Relaxed point defects in Ba2Si3O8 (P21)

Each is one defect in a periodic cell, named by the atoms that it adds and removes. Nearby atoms may have rearranged, and its site needn't be the most stable one. Unless it was free, the lattice is the bulk crystal's, which may come from another functional.

One O vacancy (Ba16O63Si24, charge +2), loosely relaxed in r2SCAN:
103
Lattice="0 -9.3852 0 -12.4704 0 -0.0032 0.8555 0 -13.9656" pbc="T T T"
O -2.127 -2.482 -13.696
O -2.131 -7.342 -13.632
Ba -7.076 -7.41 -13.412
Ba -7.088 -2.396 -13.445
O 0.353 -6.959 -12.778
O 0.361 -2.315 -12.777
O -6.028 -4.923 -12.745
O -5.832 -0.253 -12.669
Ba -10.72 -9.366 -12.377
Si -1.147 -7.368 -12.366
Si -1.171 -2.647 -12.424
Ba -10.89 -4.66 -12.142
O -1.155 -4.214 -11.852
O -0.987 -8.876 -11.668
O -9.097 -7.215 -11.73
O -9.081 -2.599 -11.711
O -3.673 -4.802 -11.617
O -3.522 -0.019 -11.535
Si -5.282 -4.576 -11.38
Si -5.123 -9.256 -11.293
O -1.743 -6.551 -11.059
O -1.701 -1.876 -11.065
O -5.479 -7.693 -10.967
O -5.527 -2.995 -11.001
Si -2.226 -5 -10.867
Si -2.102 -0.32 -10.784
Si -9.043 -6.915 -10.171
Si -9.039 -2.215 -10.172
O -5.72 -5.34 -10.007
O -9.537 -0.672 -9.976
O -9.497 -5.364 -9.936
O -5.57 -0.664 -9.948
Si -5.974 -6.908 -9.61
Si -5.949 -2.229 -9.61
O -7.588 -7.148 -9.469
O -7.576 -2.36 -9.462
O -2.177 -4.629 -9.336
O -10.119 -7.73 -9.236
O -10.099 -3.032 -9.218
O -2.093 -0.049 -9.23
Si -10.07 -9.277 -8.606
Ba -0.528 -7.269 -8.571
Si -10.051 -4.574 -8.593
Ba -0.558 -2.546 -8.541
O -11.584 -4.925 -8.256
O -5.297 -7.255 -8.226
O -5.303 -2.616 -8.223
O -11.591 -0.235 -8.225
Ba -3.983 -4.838 -7.39
Ba -3.999 -0.149 -7.378
O -9.082 -0.043 -7.357
O -9.083 -4.727 -7.331
O -2.509 -7.1 -6.673
Ba -7.59 -7.183 -6.596
Ba -7.578 -2.493 -6.585
O -2.546 -2.456 -6.64
O 0.013 -7.238 -5.818
O -0.022 -2.557 -5.785
O -6.269 -4.934 -5.714
O -6.34 -0.229 -5.711
Ba -11.112 -4.889 -5.612
Ba -11.116 -0.202 -5.516
Si -1.512 -6.908 -5.441
Si -1.552 -2.24 -5.41
O -1.484 -5.343 -4.853
O -1.568 -0.665 -4.856
O -9.509 -7.048 -4.712
O -9.5 -2.331 -4.696
O -4.06 -9.313 -4.49
O -3.994 -4.761 -4.408
Si -5.687 -9.222 -4.327
Si -5.618 -4.564 -4.323
O -2.021 -7.677 -4.06
O -6.131 -7.684 -3.955
O -5.934 -2.991 -3.972
O -2.033 -3 -4.01
Si -2.561 -9.206 -3.863
Si -2.487 -4.56 -3.81
Si -9.469 -7.395 -3.187
Si -9.413 -2.584 -3.155
O -6.136 -5.322 -2.957
O -6.08 -0.646 -2.956
O -9.901 -8.924 -2.883
O -9.771 -4.221 -2.907
Si -6.491 -6.874 -2.587
Si -6.369 -2.217 -2.607
O -7.997 -2.383 -2.4
O -8.137 -6.971 -2.342
O -10.69 -6.57 -2.309
O -2.318 -4.916 -2.267
O -2.47 -0.159 -2.309
O -10.535 -1.887 -2.188
Si -10.697 -5.036 -1.937
Ba -1.068 -7.211 -1.503
Ba -0.972 -2.27 -1.537
Si -10.465 -0.343 -1.539
O -11.977 -9.361 -1.167
O -5.794 -7.284 -1.227
O -5.702 -2.605 -1.226
O -11.653 -4.512 -0.861
Ba -4.407 -4.886 -0.465
Ba -4.427 -0.204 -0.451
O -9.464 -0.217 -0.3

One O vacancy (Ba16O63Si24, charge +1, atomic moments summing to 0.4 μB), loosely relaxed in r2SCAN:
103
Lattice="0 -9.3852 0 -12.4704 0 -0.0032 0.8555 0 -13.9656" pbc="T T T"
O -2.109 -7.299 -13.66
O -2.113 -2.511 -13.692
Ba -7.117 -7.368 -13.464
Ba -7.122 -2.415 -13.472
O 0.372 -6.973 -12.761
O 0.373 -2.31 -12.761
O -5.997 -4.922 -12.741
O -5.85 -0.245 -12.698
Ba -10.713 -9.364 -12.387
Si -1.139 -7.367 -12.389
Si -1.157 -2.656 -12.419
Ba -10.823 -4.671 -12.267
O -1.122 -4.217 -11.825
O -1.014 -8.893 -11.72
O -9.09 -7.23 -11.707
O -9.081 -2.606 -11.694
O -3.649 -4.789 -11.6
O -3.544 -0.024 -11.546
Si -5.262 -4.571 -11.376
Si -5.149 -9.252 -11.32
O -1.735 -6.566 -11.068
O -1.711 -1.88 -11.067
O -5.497 -7.69 -10.973
O -5.522 -2.993 -10.997
Si -2.202 -5.012 -10.86
Si -2.115 -0.32 -10.806
Si -9.049 -6.908 -10.156
Si -9.044 -2.222 -10.156
O -5.702 -5.336 -10.002
O -9.545 -0.677 -9.963
O -5.591 -0.657 -9.966
O -9.529 -5.363 -9.925
Si -5.973 -6.902 -9.612
Si -5.953 -2.22 -9.613
O -7.589 -7.116 -9.451
O -7.577 -2.364 -9.452
O -2.157 -4.66 -9.323
O -2.094 -0.027 -9.256
O -10.106 -7.731 -9.204
O -10.088 -3.032 -9.179
Si -10.07 -9.284 -8.59
Ba -0.511 -7.256 -8.555
Si -10.067 -4.582 -8.564
Ba -0.53 -2.549 -8.53
O -5.29 -7.256 -8.232
O -11.598 -4.917 -8.219
O -5.295 -2.602 -8.229
O -11.593 -0.23 -8.21
Ba -3.985 -4.835 -7.388
Ba -3.983 -0.142 -7.379
O -9.088 -4.75 -7.311
O -9.079 -0.067 -7.346
O -2.518 -7.116 -6.67
O -2.538 -2.443 -6.659
Ba -7.613 -7.187 -6.578
Ba -7.611 -2.486 -6.568
O 0.003 -7.232 -5.818
O -0.018 -2.553 -5.791
O -6.299 -4.929 -5.731
O -6.31 -0.239 -5.73
Ba -11.095 -4.89 -5.478
Ba -11.103 -0.196 -5.48
Si -1.521 -6.91 -5.438
Si -1.546 -2.231 -5.423
O -1.521 -5.34 -4.868
O -1.557 -0.657 -4.869
O -9.503 -7.078 -4.715
O -9.504 -2.319 -4.677
O -4.04 -9.327 -4.492
O -4.019 -4.719 -4.474
Si -5.668 -9.232 -4.339
Si -5.643 -4.556 -4.342
O -2.015 -7.677 -4.052
O -6.082 -7.686 -3.978
O -5.976 -2.992 -3.981
O -2.047 -2.991 -4.033
Si -2.542 -9.212 -3.851
Si -2.525 -4.545 -3.835
Si -9.493 -7.37 -3.168
Si -9.46 -2.631 -3.134
O -6.118 -5.334 -2.976
O -6.087 -0.649 -2.973
O -9.91 -8.918 -2.887
O -9.879 -4.211 -2.903
Si -6.471 -6.891 -2.607
Si -6.405 -2.215 -2.611
O -8.1 -7.018 -2.377
O -8.025 -2.386 -2.394
O -10.652 -6.547 -2.299
O -2.42 -4.91 -2.296
O -2.454 -0.186 -2.31
O -10.551 -1.865 -2.173
Si -10.48 -5.05 -1.63
Ba -0.913 -2.323 -1.552
Ba -0.953 -7.09 -1.532
Si -10.472 -0.323 -1.542
O -11.982 -9.341 -1.152
O -5.769 -7.293 -1.244
O -5.718 -2.598 -1.236
O -11.857 -4.599 -0.988
Ba -4.411 -4.894 -0.473
Ba -4.39 -0.198 -0.472
O -9.473 -0.204 -0.295

One O vacancy (Ba16O63Si24), loosely relaxed in r2SCAN:
103
Lattice="0 -9.3852 0 -12.4704 0 -0.0032 0.8555 0 -13.9656" pbc="T T T"
O -2.093 -7.295 -13.661
O -2.09 -2.568 -13.666
Ba -7.186 -7.239 -13.551
Ba -7.19 -2.552 -13.515
O 0.394 -6.996 -12.765
O 0.401 -2.286 -12.782
O -5.881 -4.926 -12.697
O -5.878 -0.257 -12.719
Ba -10.678 -9.374 -12.431
Si -1.121 -7.374 -12.394
Ba -10.674 -4.683 -12.418
Si -1.112 -2.664 -12.405
O -1.015 -4.203 -11.766
O -1.032 -8.895 -11.715
O -9.121 -7.231 -11.663
O -9.098 -2.556 -11.667
O -3.555 -4.705 -11.563
O -3.571 -0.054 -11.54
Si -5.188 -9.248 -11.35
Si -5.171 -4.539 -11.336
O -1.704 -6.558 -11.072
O -1.688 -1.874 -11.06
O -5.498 -7.675 -10.997
O -5.499 -2.984 -10.933
Si -2.117 -4.995 -10.838
Si -2.136 -0.321 -10.801
Si -9.05 -6.867 -10.127
Si -9.064 -2.18 -10.133
O -5.569 -5.334 -9.962
O -5.649 -0.619 -9.976
O -9.557 -5.327 -9.908
O -9.561 -0.631 -9.945
Si -5.937 -6.896 -9.626
Si -5.976 -2.175 -9.589
O -7.563 -7.015 -9.467
O -7.599 -2.341 -9.422
O -2.075 -4.684 -9.29
O -10.115 -2.982 -9.154
O -2.126 -0.017 -9.249
O -10.039 -7.683 -9.092
Si -10.071 -9.264 -8.558
Ba -0.517 -7.22 -8.55
Si -10.083 -4.533 -8.547
Ba -0.53 -2.526 -8.539
O -5.297 -7.293 -8.236
O -11.6 -4.882 -8.168
O -5.33 -2.515 -8.185
O -11.602 -0.183 -8.196
Ba -3.984 -4.806 -7.458
O -9.092 -4.675 -7.297
O -9.088 -0.114 -7.317
Ba -4.006 -0.075 -7.316
O -2.567 -2.452 -6.686
Ba -7.72 -7.126 -6.641
O -2.525 -7.094 -6.648
Ba -7.614 -2.418 -6.511
O 0.006 -7.223 -5.827
O -6.277 -4.976 -5.843
O -0.054 -2.489 -5.789
O -6.455 -9.283 -5.52
Si -1.51 -6.893 -5.427
Ba -11.112 -4.848 -5.43
Si -1.595 -2.206 -5.441
Ba -11.121 -0.182 -5.448
O -1.492 -5.323 -4.861
O -1.681 -0.624 -4.927
O -9.555 -7.029 -4.703
O -9.545 -2.348 -4.683
O -4.001 -4.695 -4.608
O -4.106 -9.154 -4.443
Si -5.63 -4.674 -4.432
Si -5.73 -9.036 -4.121
O -1.975 -7.659 -4.031
O -6.069 -3.168 -3.958
O -2.072 -2.976 -4.05
Si -2.548 -4.532 -3.874
Si -2.587 -9.168 -3.84
Si -9.466 -7.395 -3.167
O -5.985 -5.676 -3.205
Si -9.497 -2.668 -3.135
O -9.975 -8.938 -2.948
O -9.922 -4.232 -2.912
O -6.022 -0.774 -2.944
Si -6.332 -7.205 -2.692
Si -6.428 -2.318 -2.609
O -7.98 -7.244 -2.509
O -8.055 -2.394 -2.415
O -2.519 -4.918 -2.341
O -2.485 -0.21 -2.322
O -10.484 -6.581 -2.159
O -10.586 -1.88 -2.188
Si -10.462 -5.028 -1.559
Ba -0.928 -2.362 -1.555
Si -10.506 -0.327 -1.578
Ba -0.915 -7.041 -1.537
O -12.02 -9.351 -1.19
O -5.718 -7.374 -1.224
O -11.988 -4.684 -1.196
O -5.755 -2.745 -1.24
Ba -4.429 -4.986 -0.463
Ba -4.408 -0.283 -0.438
O -9.485 -4.879 -0.302
O -9.509 -0.188 -0.335

N in place of one O atom (Ba16NO63Si24, charge -1), loosely relaxed in r2SCAN:
104
Lattice="0 -9.3852 0 -12.4704 0 -0.0032 0.8555 0 -13.9656" pbc="T T T"
O -2.118 -7.259 -13.668
O -2.086 -2.565 -13.668
Ba -7.203 -7.22 -13.469
Ba -7.205 -2.541 -13.497
O 0.382 -6.977 -12.796
O 0.414 -2.284 -12.788
O -5.867 -4.922 -12.72
O -5.877 -0.249 -12.72
Ba -10.68 -9.338 -12.358
Si -1.127 -7.354 -12.414
Ba -10.664 -4.706 -12.395
Si -1.095 -2.666 -12.412
O -1.035 -8.889 -11.768
O -1.007 -4.201 -11.763
O -9.12 -7.196 -11.655
O -3.541 -4.706 -11.598
O -9.102 -2.563 -11.641
O -3.558 -0.064 -11.575
Si -5.17 -9.249 -11.355
Si -5.154 -4.539 -11.357
O -1.695 -6.557 -11.075
O -1.672 -1.871 -11.075
O -5.461 -7.677 -10.998
O -5.488 -2.978 -10.983
Si -2.115 -4.995 -10.839
Si -2.119 -0.318 -10.835
Si -9.108 -6.886 -10.076
Si -9.062 -2.19 -10.1
O -5.538 -5.328 -9.982
O -5.605 -0.633 -9.98
O -9.495 -5.269 -9.945
O -9.579 -0.661 -9.915
Si -5.937 -6.884 -9.638
Si -5.947 -2.197 -9.615
O -7.544 -6.994 -9.506
O -7.564 -2.343 -9.444
O -2.115 -4.673 -9.296
O -2.097 -0.004 -9.29
O -10.065 -2.996 -9.084
N -10.128 -7.63 -9.003
Ba -0.402 -7.27 -8.554
Si -10.064 -4.582 -8.554
Si -10.092 -9.235 -8.524
Ba -0.489 -2.55 -8.536
O -5.284 -7.274 -8.248
O -11.603 -4.873 -8.186
O -5.278 -2.572 -8.233
O -11.607 -0.304 -8.126
Ba -3.994 -4.847 -7.424
Ba -3.978 -0.124 -7.419
O -9.097 -4.763 -7.286
O -9.099 -0.193 -7.279
Ba -7.741 -7.206 -6.685
O -2.545 -7.135 -6.661
O -2.528 -2.429 -6.666
Ba -7.659 -2.474 -6.59
O -0.019 -7.248 -5.785
O -6.343 -4.963 -5.757
O -0.023 -2.581 -5.759
O -6.318 -0.239 -5.76
Ba -11.095 -4.907 -5.455
Ba -11.1 -0.221 -5.459
Si -1.548 -6.927 -5.433
Si -1.55 -2.24 -5.417
O -1.559 -5.355 -4.867
O -1.546 -0.67 -4.849
O -9.524 -7.057 -4.684
O -9.523 -2.345 -4.67
O -4.058 -4.709 -4.542
O -4.042 -0.005 -4.535
Si -5.668 -9.248 -4.372
Si -5.685 -4.576 -4.376
O -6.007 -7.695 -3.988
O -2.057 -7.694 -4.047
O -6.025 -3.013 -4.007
O -2.086 -3.003 -4.041
Si -2.565 -9.237 -3.853
Si -2.581 -4.552 -3.86
Si -9.49 -7.364 -3.136
Si -9.491 -2.664 -3.125
O -6.119 -5.351 -2.996
O -6.113 -0.664 -3.01
O -9.921 -8.921 -2.884
O -9.93 -4.222 -2.9
Si -6.439 -6.916 -2.622
Si -6.433 -2.227 -2.633
O -8.053 -7.089 -2.402
O -8.046 -2.4 -2.4
O -2.523 -4.936 -2.328
O -2.512 -0.223 -2.317
O -10.579 -6.556 -2.202
O -10.57 -1.864 -2.173
Si -10.501 -5.017 -1.56
Ba -0.918 -7.036 -1.54
Ba -0.905 -2.339 -1.54
Si -10.496 -0.319 -1.538
O -5.732 -7.292 -1.255
O -5.721 -2.602 -1.268
O -12.014 -9.332 -1.185
O -12.017 -4.648 -1.195
Ba -4.423 -4.903 -0.466
Ba -4.429 -0.206 -0.462
O -9.511 -4.902 -0.308
O -9.512 -0.203 -0.283

N in place of one O atom (Ba16NO63Si24, charge +1), loosely relaxed in r2SCAN:
104
Lattice="0 -9.3852 0 -12.4704 0 -0.0032 0.8555 0 -13.9656" pbc="T T T"
O -2.116 -7.311 -13.675
O -2.121 -2.53 -13.703
Ba -7.196 -2.477 -13.472
Ba -7.184 -7.342 -13.43
O 0.367 -6.989 -12.787
O 0.367 -2.328 -12.779
O -5.977 -4.951 -12.738
O -5.872 -0.244 -12.709
Si -1.142 -7.383 -12.404
Si -1.161 -2.675 -12.43
Ba -10.705 -0.026 -12.376
Ba -10.796 -4.696 -12.157
O -1.125 -4.233 -11.837
O -1.019 -8.909 -11.738
O -9.12 -2.537 -11.659
O -9.127 -7.282 -11.634
O -3.644 -4.784 -11.591
O -3.55 -0.048 -11.573
Si -5.258 -4.581 -11.37
Si -5.157 -9.262 -11.339
O -1.736 -6.579 -11.084
O -1.709 -1.895 -11.077
O -5.484 -7.696 -10.982
O -5.54 -3.008 -10.999
Si -2.194 -5.024 -10.863
Si -2.123 -0.335 -10.826
Si -9.032 -6.926 -10.096
Si -9.045 -2.18 -10.122
O -5.689 -5.351 -9.995
O -5.582 -0.66 -9.975
O -9.456 -5.359 -9.892
O -9.548 -0.638 -9.917
Si -5.946 -6.921 -9.612
Si -5.948 -2.22 -9.619
O -7.558 -7.151 -9.428
O -7.572 -2.342 -9.436
O -2.13 -4.687 -9.323
O -2.098 -0.039 -9.275
O -10.075 -3.015 -9.151
O -10.084 -7.695 -9.095
Ba -0.527 -7.266 -8.573
Si -10.04 -4.571 -8.558
Ba -0.529 -2.552 -8.554
Si -10.074 -9.269 -8.538
O -11.577 -4.924 -8.251
O -5.252 -7.267 -8.235
O -5.28 -2.605 -8.239
O -11.603 -0.221 -8.185
Ba -3.973 -4.838 -7.399
Ba -3.98 -0.148 -7.386
O -9.09 -4.736 -7.283
O -9.085 -0.085 -7.3
O -2.521 -7.121 -6.67
O -2.53 -2.458 -6.66
Ba -7.588 -7.195 -6.588
Ba -7.583 -2.476 -6.579
O -0.002 -7.239 -5.826
O -0.016 -2.557 -5.792
O -6.253 -4.949 -5.729
O -6.299 -0.23 -5.739
Ba -11.132 -4.922 -5.532
Ba -11.119 -0.194 -5.471
Si -1.524 -6.914 -5.439
Si -1.544 -2.235 -5.422
O -1.508 -5.342 -4.874
O -1.581 -0.658 -4.876
O -9.506 -7.123 -4.777
O -9.449 -2.197 -4.724
O -4.058 -9.302 -4.469
O -3.994 -4.742 -4.414
Si -5.688 -9.228 -4.333
Si -5.619 -4.566 -4.333
O -6.15 -7.694 -3.968
O -2.017 -7.677 -4.05
O -5.958 -2.998 -3.992
O -2.031 -2.993 -4.025
Si -2.554 -9.21 -3.85
Si -2.488 -4.55 -3.818
Si -9.51 -7.38 -3.231
Si -9.434 -2.584 -3.204
O -9.865 -4.189 -3.109
O -6.125 -5.332 -2.971
O -6.111 -0.661 -2.978
O -9.917 -8.904 -2.878
Si -6.519 -6.877 -2.605
Si -6.402 -2.232 -2.619
O -8.166 -6.925 -2.4
O -10.702 -6.5 -2.445
O -8.02 -2.42 -2.41
O -2.31 -4.906 -2.278
O -2.448 -0.185 -2.308
O -10.546 -1.872 -2.228
Si -10.351 -5.041 -1.835
Si -10.475 -0.345 -1.553
Ba -0.957 -7.156 -1.524
Ba -0.925 -2.296 -1.537
O -11.989 -9.369 -1.174
O -5.842 -7.298 -1.239
O -5.713 -2.618 -1.247
O -11.571 -4.49 -0.892
Ba -4.418 -4.904 -0.473
Ba -4.44 -0.212 -0.477
N -9.901 -4.718 -0.267
O -9.494 -0.221 -0.299

N in place of one O atom (Ba16NO63Si24, charge +3, atomic moments summing to 1.5 μB), loosely relaxed in r2SCAN:
104
Lattice="0 -9.3852 0 -12.4704 0 -0.0032 0.8555 0 -13.9656" pbc="T T T"
O -2.131 -2.451 -13.731
O -2.071 -7.292 -13.578
Ba -7.127 -7.613 -13.469
Ba -7.091 -2.254 -13.411
O 0.411 -6.979 -12.656
O 0.355 -2.332 -12.73
O -5.773 -0.247 -12.596
Si -1.192 -2.623 -12.457
Si -1.091 -7.404 -12.324
Ba -10.827 -4.655 -12.259
Ba -10.699 -0.01 -12.334
O -3.867 -5.021 -12
O -1.248 -4.234 -11.943
O -9.005 -7.271 -11.68
O -9.059 -2.614 -11.701
O -0.964 -8.901 -11.617
O -3.495 -9.343 -11.448
Si -5.093 -9.2 -11.225
Si -2.377 -5.105 -11.219
O -1.742 -1.91 -11.073
O -1.746 -6.559 -11
O -5.478 -7.642 -10.92
O -5.266 -2.967 -10.887
Si -2.084 -0.346 -10.739
Si -4.587 -4.401 -10.637
Si -8.993 -2.243 -10.159
Si -9.011 -6.911 -10.134
O -9.545 -5.379 -9.951
O -5.661 -5.306 -9.904
O -3.088 -4.464 -9.85
O -9.444 -0.688 -9.945
O -5.562 -0.614 -9.883
Si -5.948 -6.891 -9.538
O -7.5 -2.419 -9.513
Si -5.896 -2.176 -9.544
O -7.561 -7.05 -9.39
O -10.051 -7.753 -9.179
O -10.049 -3.032 -9.183
O -2.016 -0.112 -9.181
Si -9.982 -9.307 -8.574
Si -10.105 -4.594 -8.602
Ba -0.395 -7.391 -8.53
Ba -0.46 -2.455 -8.52
O -11.67 -4.894 -8.334
O -5.251 -7.256 -8.173
O -5.247 -2.627 -8.183
O -11.511 -0.274 -8.209
O -9.172 -4.787 -7.319
O -9.015 -0.085 -7.316
Ba -3.956 -0.143 -7.308
Ba -3.982 -4.871 -7.153
O -2.484 -7.135 -6.712
O -2.49 -2.493 -6.674
Ba -7.608 -7.195 -6.518
Ba -7.609 -2.484 -6.542
O 0.021 -7.222 -5.828
O 0.019 -2.519 -5.808
O -6.266 -4.927 -5.697
O -6.312 -0.246 -5.686
Si -1.51 -6.916 -5.46
Ba -11.107 -4.882 -5.486
Si -1.514 -2.226 -5.431
Ba -11.068 -0.181 -5.439
O -1.576 -5.326 -4.949
O -1.571 -0.647 -4.898
O -9.526 -7.049 -4.667
O -9.49 -2.29 -4.666
O -4.041 -9.347 -4.448
Si -5.667 -9.236 -4.299
O -4.037 -4.672 -4.344
Si -5.673 -4.538 -4.283
O -2.01 -7.664 -4.069
O -1.995 -2.989 -4.036
Si -2.53 -9.203 -3.85
O -6.047 -7.677 -3.946
O -6.04 -2.982 -3.941
Si -2.487 -4.535 -3.837
Si -9.49 -7.384 -3.134
Si -9.474 -2.606 -3.128
O -9.954 -8.919 -2.857
O -6.177 -5.331 -2.941
O -9.912 -4.196 -2.931
O -6.112 -0.634 -2.924
Si -6.474 -6.903 -2.578
Si -6.449 -2.195 -2.573
O -8.09 -7.099 -2.343
O -2.293 -4.922 -2.312
O -8.066 -2.375 -2.335
O -2.411 -0.157 -2.305
O -10.602 -6.549 -2.204
O -10.588 -1.872 -2.166
Si -10.556 -5.013 -1.702
Ba -0.904 -2.3 -1.565
Ba -0.943 -7.134 -1.502
Si -10.49 -0.342 -1.519
O -5.759 -7.258 -1.206
O -5.754 -2.585 -1.2
O -11.977 -9.347 -1.078
O -11.886 -4.596 -0.996
Ba -4.357 -4.839 -0.735
Ba -4.364 -0.161 -0.474
N -9.303 -4.899 -0.373
O -8.061 -4.94 -0.33
O -9.458 -0.247 -0.286

N in place of one O atom (Ba16NO63Si24, atomic moments summing to 0.7 μB), loosely relaxed in r2SCAN:
104
Lattice="0 -9.3852 0 -12.4704 0 -0.0032 0.8555 0 -13.9656" pbc="T T T"
O -2.1 -7.26 -13.678
O -2.097 -2.567 -13.672
Ba -7.196 -7.239 -13.51
Ba -7.194 -2.548 -13.508
O 0.396 -6.991 -12.794
O 0.397 -2.295 -12.791
O -5.882 -4.943 -12.708
O -5.885 -0.24 -12.713
Si -1.118 -7.363 -12.419
Ba -10.691 -4.689 -12.417
Si -1.116 -2.669 -12.412
Ba -10.688 0 -12.418
O -1.03 -8.899 -11.771
O -1.021 -4.203 -11.761
O -9.114 -2.568 -11.651
O -9.141 -7.236 -11.647
O -3.551 -4.717 -11.581
O -3.56 -0.046 -11.571
Si -5.166 -4.55 -11.351
Si -5.173 -9.247 -11.35
O -1.694 -6.567 -11.082
O -1.687 -1.873 -11.073
O -5.481 -7.68 -10.975
O -5.497 -2.987 -10.979
Si -2.121 -5.009 -10.84
Si -2.122 -0.315 -10.836
Si -9.028 -6.831 -10.119
Si -9.052 -2.192 -10.117
O -5.553 -5.329 -9.966
O -5.594 -0.638 -9.973
O -9.484 -5.261 -9.949
O -9.566 -0.651 -9.926
Si -5.919 -6.887 -9.61
Si -5.945 -2.198 -9.614
O -7.544 -6.997 -9.455
O -7.567 -2.331 -9.444
O -2.096 -9.384 -9.289
O -2.1 -4.71 -9.289
O -10.053 -2.979 -9.076
N -10.098 -7.642 -9.038
Si -10.058 -4.563 -8.554
Ba -0.513 -2.568 -8.559
Si -10.093 -9.295 -8.536
Ba -0.516 -7.23 -8.545
O -5.274 -7.273 -8.22
O -11.59 -4.885 -8.206
O -5.286 -2.577 -8.228
O -11.616 -0.278 -8.184
Ba -3.981 -4.824 -7.407
Ba -3.981 -0.144 -7.409
O -9.087 -4.79 -7.3
O -9.105 -0.08 -7.284
O -2.527 -7.123 -6.674
O -2.524 -2.437 -6.68
Ba -7.616 -7.175 -6.563
Ba -7.624 -2.494 -6.572
O -0.017 -7.25 -5.797
O -0.014 -2.562 -5.795
O -6.327 -4.926 -5.747
O -6.331 -0.237 -5.748
Si -1.543 -6.925 -5.429
Ba -11.104 -4.903 -5.442
Si -1.542 -2.235 -5.434
Ba -11.121 -0.201 -5.415
O -1.545 -5.355 -4.866
O -1.547 -0.664 -4.872
O -9.518 -7.045 -4.696
O -9.52 -2.348 -4.696
O -4.041 -4.702 -4.539
O -4.042 -0.009 -4.542
Si -5.664 -9.251 -4.363
Si -5.662 -4.555 -4.361
O -2.061 -7.695 -4.054
O -2.063 -3 -4.057
O -6.006 -7.688 -4
O -6.006 -2.994 -3.998
Si -2.563 -9.241 -3.861
Si -2.562 -4.545 -3.858
Si -9.489 -7.355 -3.148
Si -9.488 -2.662 -3.148
O -6.11 -5.345 -2.998
O -6.11 -0.651 -2.997
O -9.922 -8.913 -2.908
O -9.922 -4.22 -2.913
Si -6.433 -6.91 -2.626
Si -6.433 -2.216 -2.624
O -8.05 -7.083 -2.418
O -8.049 -2.39 -2.417
O -2.506 -4.918 -2.324
O -2.509 -0.23 -2.327
O -10.58 -6.552 -2.215
O -10.578 -1.86 -2.211
Ba -0.922 -7.035 -1.568
Si -10.492 -5.014 -1.571
Ba -0.926 -2.345 -1.569
Si -10.494 -0.323 -1.568
O -5.738 -7.291 -1.256
O -5.734 -2.597 -1.256
O -12.009 -9.339 -1.193
O -12.006 -4.642 -1.194
Ba -4.42 -4.898 -0.468
Ba -4.419 -0.205 -0.465
O -9.51 -4.909 -0.312
O -9.514 -0.213 -0.308

N in place of one O atom (Ba16NO63Si24, charge +2, atomic moments summing to 0.7 μB), loosely relaxed in r2SCAN:
104
Lattice="0 -9.3852 0 -12.4704 0 -0.0032 0.8555 0 -13.9656" pbc="T T T"
O -2.134 -2.458 -13.726
O -2.061 -7.275 -13.581
Ba -7.185 -7.542 -13.525
Ba -7.149 -2.373 -13.424
O 0.427 -6.981 -12.656
O 0.36 -2.336 -12.744
O -5.791 -0.233 -12.632
Si -1.183 -2.63 -12.461
Ba -10.673 -0.033 -12.356
Si -1.076 -7.4 -12.333
Ba -10.709 -4.64 -12.343
O -3.857 -5.027 -11.993
O -1.237 -4.235 -11.939
O -9.112 -2.536 -11.653
O -0.968 -8.903 -11.635
O -9.027 -7.302 -11.631
O -3.506 -9.356 -11.462
Si -5.113 -9.199 -11.264
Si -2.363 -5.107 -11.22
O -1.729 -1.909 -11.075
O -1.735 -6.562 -10.999
O -5.471 -7.638 -10.924
O -5.262 -2.973 -10.88
Si -2.089 -0.344 -10.756
Si -4.577 -4.404 -10.635
Si -9.015 -6.902 -10.101
Si -9.009 -2.205 -10.113
O -9.54 -5.362 -9.928
O -5.638 -5.309 -9.882
O -9.455 -0.652 -9.884
O -5.572 -0.609 -9.909
O -3.074 -4.462 -9.85
Si -5.897 -2.166 -9.551
Si -5.939 -6.898 -9.539
O -7.502 -2.404 -9.501
O -7.551 -7.035 -9.377
O -2.015 -0.104 -9.198
O -10.034 -7.715 -9.091
O -10.033 -3.01 -9.113
Si -10.104 -4.589 -8.572
Si -9.991 -9.28 -8.516
Ba -0.393 -7.371 -8.523
Ba -0.441 -2.447 -8.52
O -11.671 -4.883 -8.316
O -5.243 -7.269 -8.174
O -5.244 -2.608 -8.187
O -11.524 -0.243 -8.168
O -9.175 -4.801 -7.287
O -9.029 -0.085 -7.259
Ba -3.951 -0.144 -7.324
Ba -3.987 -4.874 -7.166
O -2.486 -7.132 -6.707
O -2.49 -2.504 -6.687
Ba -7.62 -7.188 -6.51
Ba -7.628 -2.48 -6.535
O 0.019 -7.224 -5.827
O 0.017 -2.532 -5.815
O -6.276 -4.915 -5.718
O -6.298 -0.239 -5.716
Si -1.51 -6.921 -5.454
Ba -11.096 -4.882 -5.428
Si -1.516 -2.238 -5.442
Ba -11.075 -0.199 -5.396
O -1.583 -5.336 -4.933
O -1.566 -0.656 -4.917
O -9.535 -7.072 -4.673
O -9.508 -2.349 -4.675
O -4.026 -9.355 -4.48
O -4.049 -4.658 -4.388
Si -5.652 -9.227 -4.329
Si -5.685 -4.529 -4.302
O -1.999 -7.681 -4.066
O -6.005 -7.663 -3.985
O -6.055 -2.974 -3.963
O -2.002 -2.995 -4.047
Si -2.524 -9.221 -3.856
Si -2.511 -4.535 -3.841
Si -9.486 -7.4 -3.133
Si -9.482 -2.654 -3.128
O -6.174 -5.334 -2.966
O -6.11 -0.62 -2.961
O -9.95 -8.943 -2.878
O -9.887 -4.235 -2.916
Si -6.454 -6.911 -2.603
Si -6.459 -2.177 -2.593
O -8.054 -7.161 -2.39
O -8.072 -2.342 -2.364
O -2.364 -4.921 -2.313
O -2.419 -0.198 -2.319
O -10.554 -6.576 -2.177
O -10.608 -1.887 -2.203
Si -10.458 -5.036 -1.602
Ba -0.888 -2.348 -1.567
Ba -0.9 -7.08 -1.508
Si -10.501 -0.362 -1.542
O -5.723 -7.272 -1.242
O -5.742 -2.559 -1.231
O -11.994 -9.36 -1.116
O -11.908 -4.654 -1.08
Ba -4.43 -4.835 -0.73
Ba -4.369 -0.166 -0.485
N -9.383 -4.692 -0.255
O -9.492 -0.264 -0.295
O -8.067 -4.968 -0.241
